Relaxed point defects in ThRu2Si2 (I4/mmm)

Each is one defect in a periodic cell, named by the atoms that it adds and removes. Nearby atoms may have rearranged, and its site needn't be the most stable one. Unless it was free, the lattice is the bulk crystal's, which may come from another functional.

One Th vacancy (Ru20Si20Th9), relaxed in r2SCAN:
49
Lattice="-8.4172 4.2086 0 -4.2086 -8.4172 0 -8.4172 -4.2086 9.7438" pbc="T T T"
Th -4.202 -4.205 0.001
Th -4.214 0.005 0.003
Si -10.533 -6.296 1.302
Si -6.301 -6.329 1.302
Si -10.535 -2.115 1.3
Si -6.311 -2.104 1.302
Si -2.091 -2.093 1.307
Ru -6.299 -8.418 2.444
Ru -12.624 -6.3 2.444
Ru -8.416 -6.312 2.433
Ru -10.537 -4.205 2.445
Ru -6.32 -4.212 2.43
Ru -12.626 -2.121 2.44
Ru -8.419 -2.097 2.429
Ru -4.206 -2.11 2.432
Ru -10.523 -0.001 2.431
Ru -6.306 0.004 2.426
Si -8.402 -8.418 3.56
Si -12.626 -4.21 3.559
Si -8.434 -4.205 3.555
Si -12.63 -0.017 3.558
Si -8.415 0.014 3.555
Th -14.737 -6.325 4.891
Th -10.52 -6.331 4.871
Th -6.313 -6.313 4.872
Th -10.523 -2.086 4.873
Th -6.306 -2.092 4.853
Si -12.628 -8.431 6.188
Si -8.413 -8.4 6.186
Si -12.609 -4.212 6.189
Si -8.417 -4.207 6.185
Si -12.641 0.001 6.184
Ru -14.737 -8.421 7.318
Ru -10.52 -8.416 7.312
Ru -16.837 -6.307 7.311
Ru -12.623 -6.32 7.315
Ru -8.417 -6.296 7.304
Ru -14.722 -4.206 7.314
Ru -10.506 -4.212 7.299
Ru -12.627 -2.105 7.311
Ru -8.419 -2.118 7.3
Ru -14.744 0.001 7.3
Si -18.952 -6.324 8.436
Si -14.732 -6.313 8.442
Si -10.508 -6.302 8.444
Si -14.742 -2.088 8.442
Si -10.51 -2.121 8.441
Th -16.829 -8.422 9.741
Th -16.841 -4.212 9.743

One Ru vacancy (Ru19Si20Th10), relaxed in r2SCAN:
49
Lattice="-8.4172 4.2086 0 -4.2086 -8.4172 0 -8.4172 -4.2086 9.7438" pbc="T T T"
Th -12.626 -4.2 0.033
Th -8.417 -4.213 0.001
Th -4.205 -4.214 0.032
Si -10.51 -6.324 1.294
Si -6.326 -2.094 1.293
Si -2.104 -2.102 1.29
Si -6.234 -6.315 1.385
Si -10.597 -2.103 1.383
Ru -6.33 -8.437 2.442
Ru -12.617 -6.291 2.445
Ru -8.395 -6.323 2.424
Ru -10.5 -4.226 2.435
Ru -6.332 -4.192 2.432
Ru -8.439 -2.098 2.429
Ru -4.218 -2.125 2.446
Ru -10.503 0.021 2.439
Ru -6.313 0 2.432
Si -12.623 -4.135 3.491
Si -12.628 -0.075 3.489
Si -8.431 -8.429 3.58
Si -8.415 -4.212 3.585
Si -8.404 0.013 3.577
Th -6.298 -6.308 4.847
Th -10.529 -2.108 4.837
Th -14.736 -6.312 4.873
Th -10.525 -6.314 4.876
Th -6.308 -2.104 4.877
Si -12.624 -8.412 6.179
Si -8.425 -8.418 6.18
Si -12.617 -4.192 6.164
Si -8.414 -4.213 6.17
Si -12.625 -0.019 6.168
Ru -14.732 -8.425 7.308
Ru -10.525 -8.42 7.326
Ru -16.842 -6.32 7.307
Ru -12.624 -6.306 7.311
Ru -8.416 -6.313 7.309
Ru -14.725 -4.208 7.291
Ru -10.518 -4.2 7.308
Ru -12.617 -2.106 7.329
Ru -8.417 -2.104 7.284
Ru -14.726 -0.001 7.312
Si -14.73 -6.313 8.43
Si -10.521 -6.306 8.445
Si -14.732 -2.107 8.438
Si -18.957 -6.319 8.454
Si -10.497 -2.104 8.456
Th -16.832 -4.217 9.736
Th -12.627 -4.202 9.74

One Si vacancy (Ru20Si19Th10), relaxed in r2SCAN:
49
Lattice="-8.4172 4.2086 0 -4.2086 -8.4172 0 -8.4172 -4.2086 9.7438" pbc="T T T"
Th -12.623 -4.208 0.038
Th -8.454 -4.206 0.054
Th -4.208 -4.25 0.057
Th -8.416 0.04 0.051
Th -4.167 -0.001 0.066
Si -10.519 -2.101 1.344
Si -6.314 -2.107 1.3
Si -10.525 -6.314 1.353
Si -6.309 -6.309 1.353
Si -2.101 -2.107 1.353
Ru -10.534 -4.203 2.444
Ru -6.3 -8.42 2.45
Ru -12.623 -6.305 2.458
Ru -8.417 -6.311 2.463
Ru -6.328 -4.198 2.458
Ru -12.625 -2.115 2.454
Ru -8.407 -2.09 2.454
Ru -4.217 -2.12 2.453
Ru -10.52 -0.002 2.466
Ru -6.298 -0.011 2.456
Si -8.406 -8.425 3.576
Si -8.431 -4.199 3.576
Si -12.632 -0.01 3.579
Si -8.41 0.008 3.58
Th -14.696 -6.277 4.818
Th -10.558 -6.279 4.819
Th -14.695 -2.141 4.82
Th -10.558 -2.14 4.824
Th -6.311 -2.103 4.904
Si -12.631 -8.414 6.184
Si -8.412 -8.414 6.186
Si -8.417 -4.211 6.177
Si -12.619 -0.001 6.187
Si -12.624 -4.209 6.278
Ru -14.73 -8.415 7.311
Ru -10.521 -8.412 7.31
Ru -16.827 -6.312 7.314
Ru -12.624 -6.32 7.346
Ru -8.418 -6.312 7.302
Ru -14.733 -4.213 7.346
Ru -10.513 -4.206 7.343
Ru -12.628 -2.097 7.35
Ru -8.423 -2.103 7.306
Ru -14.731 -0.006 7.308
Si -18.938 -6.312 8.434
Si -14.733 -6.325 8.466
Si -10.511 -6.319 8.454
Si -14.743 -2.1 8.454
Si -10.513 -2.091 8.456
